Relaxed crystal structures

Zr2MnB2 (P4/mbm), relaxed in r2SCAN:
{"group": "P4/mbm", "cell": {"a": 6.157, "c": 3.539}, "sites": [["Zr", "4g", 0.1809, 0.6809, 0], ["Mn", "2b", 0, 0, 0.5], ["B", "4h", 0.3957, 0.8957, 0.5]]}
